Relaxed structures from a DFT study of SiH3SiH adsorbed on Si-terminated Mo3Si(110)

They can include metastable forms and reference structures, such as a clean host or a free molecule. Learned potentials proposed many of the starting structures, and made any amorphous part.

A slab (H4Mo48Si26), relaxed in rev-vdW-DF2 with the first 32 atoms held:
78
Lattice="11.9807 0 0 -3.9936 11.2955 0 0 0 22.5" pbc="T T F"
Si 5.99 0 6
Si 9.984 1.412 6
Si 1.997 2.824 6
Si 5.99 4.236 6
Si -1.997 5.648 6
Si 1.997 7.06 6
Si 5.99 8.472 6
Si -1.997 9.884 6
Mo 0.499 0.706 6.865
Mo 3.494 0.706 6.865
Mo -0.499 3.53 6.865
Mo 8.486 3.53 6.865
Mo 4.493 6.354 6.865
Mo 7.488 6.354 6.865
Mo 0.499 9.178 6.865
Mo 3.494 9.178 6.865
Mo 7.987 0.706 7.729
Mo 5.99 2.118 7.729
Mo 3.994 3.53 7.729
Mo 1.997 4.942 7.729
Mo 0 6.354 7.729
Mo -1.997 7.766 7.729
Mo 7.987 9.178 7.729
Mo 5.99 10.589 7.729
Mo 1.498 2.118 8.594
Mo 10.483 2.118 8.594
Mo 6.489 4.942 8.594
Mo 9.485 4.942 8.594
Mo 2.496 7.766 8.594
Mo 5.491 7.766 8.594
Mo -1.498 10.589 8.594
Mo 1.498 10.589 8.594
Si 11.968 0.003 9.434
Si 3.994 1.391 9.439
Si 7.993 2.823 9.44
Si -0.003 4.235 9.412
Si 4.006 5.651 9.432
Si 7.966 7.055 9.443
Si 0.002 8.481 9.427
Si 3.988 9.873 9.438
Mo 9.404 0.634 10.326
Mo 6.582 0.767 10.328
Mo 5.467 3.418 10.321
Mo 2.567 3.617 10.313
Mo 1.437 6.267 10.315
Mo -1.444 6.45 10.319
Mo -2.584 9.109 10.318
Mo 6.511 9.277 10.361
Mo 0.028 2.143 11.124
Mo 9.998 3.565 11.135
Mo 3.977 7.746 11.144
Mo -0.023 10.564 11.145
Mo 1.995 0.701 11.16
Mo 7.99 4.936 11.168
Mo 5.98 6.314 11.15
Mo 1.986 9.154 11.159
Mo 4.438 2.018 12.087
Mo 0.459 4.88 12.101
Mo 3.549 4.987 12.118
Mo 8.432 7.685 12.096
Mo -0.463 7.837 12.11
Mo 7.561 10.755 12.177
Mo 7.601 2.195 12.276
Mo 4.405 10.506 12.258
Si 10.028 1.451 12.629
Si 5.97 0.034 12.653
Si 2.05 2.887 12.684
Si 5.944 4.138 12.701
Si -1.95 5.718 12.694
Si 1.952 6.985 12.689
Si 5.986 8.399 12.704
Si -2.058 9.814 12.707
H 7.441 2.216 14.096
Si 6.154 10.251 14.149
Si 8.03 0.65 14.394
H 9.224 1.043 15.254
H 6.97 0.337 15.413
H 6.163 9.928 15.611

A slab (H4Mo48Si26), relaxed in rev-vdW-DF2 with the first 32 atoms held:
78
Lattice="11.9807 0 0 -3.9936 11.2955 0 0 0 22.5" pbc="T T F"
Si 5.99 0 6
Si 9.984 1.412 6
Si 1.997 2.824 6
Si 5.99 4.236 6
Si -1.997 5.648 6
Si 1.997 7.06 6
Si 5.99 8.472 6
Si -1.997 9.884 6
Mo 0.499 0.706 6.865
Mo 3.494 0.706 6.865
Mo -0.499 3.53 6.865
Mo 8.486 3.53 6.865
Mo 4.493 6.354 6.865
Mo 7.488 6.354 6.865
Mo 0.499 9.178 6.865
Mo 3.494 9.178 6.865
Mo 7.987 0.706 7.729
Mo 5.99 2.118 7.729
Mo 3.994 3.53 7.729
Mo 1.997 4.942 7.729
Mo 0 6.354 7.729
Mo -1.997 7.766 7.729
Mo 7.987 9.178 7.729
Mo 5.99 10.589 7.729
Mo 1.498 2.118 8.594
Mo 10.483 2.118 8.594
Mo 6.489 4.942 8.594
Mo 9.485 4.942 8.594
Mo 2.496 7.766 8.594
Mo 5.491 7.766 8.594
Mo -1.498 10.589 8.594
Mo 1.498 10.589 8.594
Si 0.002 0.011 9.433
Si 3.994 1.408 9.447
Si 7.986 2.833 9.422
Si -0.004 4.218 9.442
Si 4.003 5.654 9.44
Si 7.978 7.049 9.43
Si 0.003 8.486 9.434
Si 3.982 9.877 9.442
Mo 9.417 0.635 10.319
Mo 6.528 0.789 10.34
Mo 5.443 3.448 10.325
Mo 2.575 3.59 10.322
Mo 1.434 6.27 10.306
Mo -1.438 6.442 10.317
Mo -2.56 9.093 10.32
Mo 6.547 9.267 10.324
Mo 7.99 4.944 11.15
Mo 1.986 9.149 11.145
Mo 1.979 0.681 11.156
Mo -0.007 2.107 11.158
Mo 9.994 3.537 11.16
Mo 6.002 6.368 11.153
Mo 3.994 7.762 11.156
Mo -0.006 10.587 11.155
Mo 7.595 2.272 12.122
Mo 0.462 4.883 12.101
Mo 3.546 5.019 12.065
Mo 8.439 7.699 12.105
Mo -0.457 7.824 12.111
Mo 4.452 10.503 12.09
Mo 7.524 10.657 12.12
Mo 4.384 1.976 12.245
Si 9.94 1.348 12.707
Si 1.973 2.864 12.727
Si 5.918 4.196 12.703
Si -1.948 5.712 12.686
Si 1.95 6.984 12.685
Si 6.038 8.536 12.697
Si -2.045 9.813 12.692
Si 2.048 11.255 12.711
Si 6.156 1.953 14.075
H 1.769 2.49 14.396
Si 3.384 2.083 14.572
H 3.124 0.78 15.271
H 6.087 1.834 15.568
H 3.627 3.166 15.576
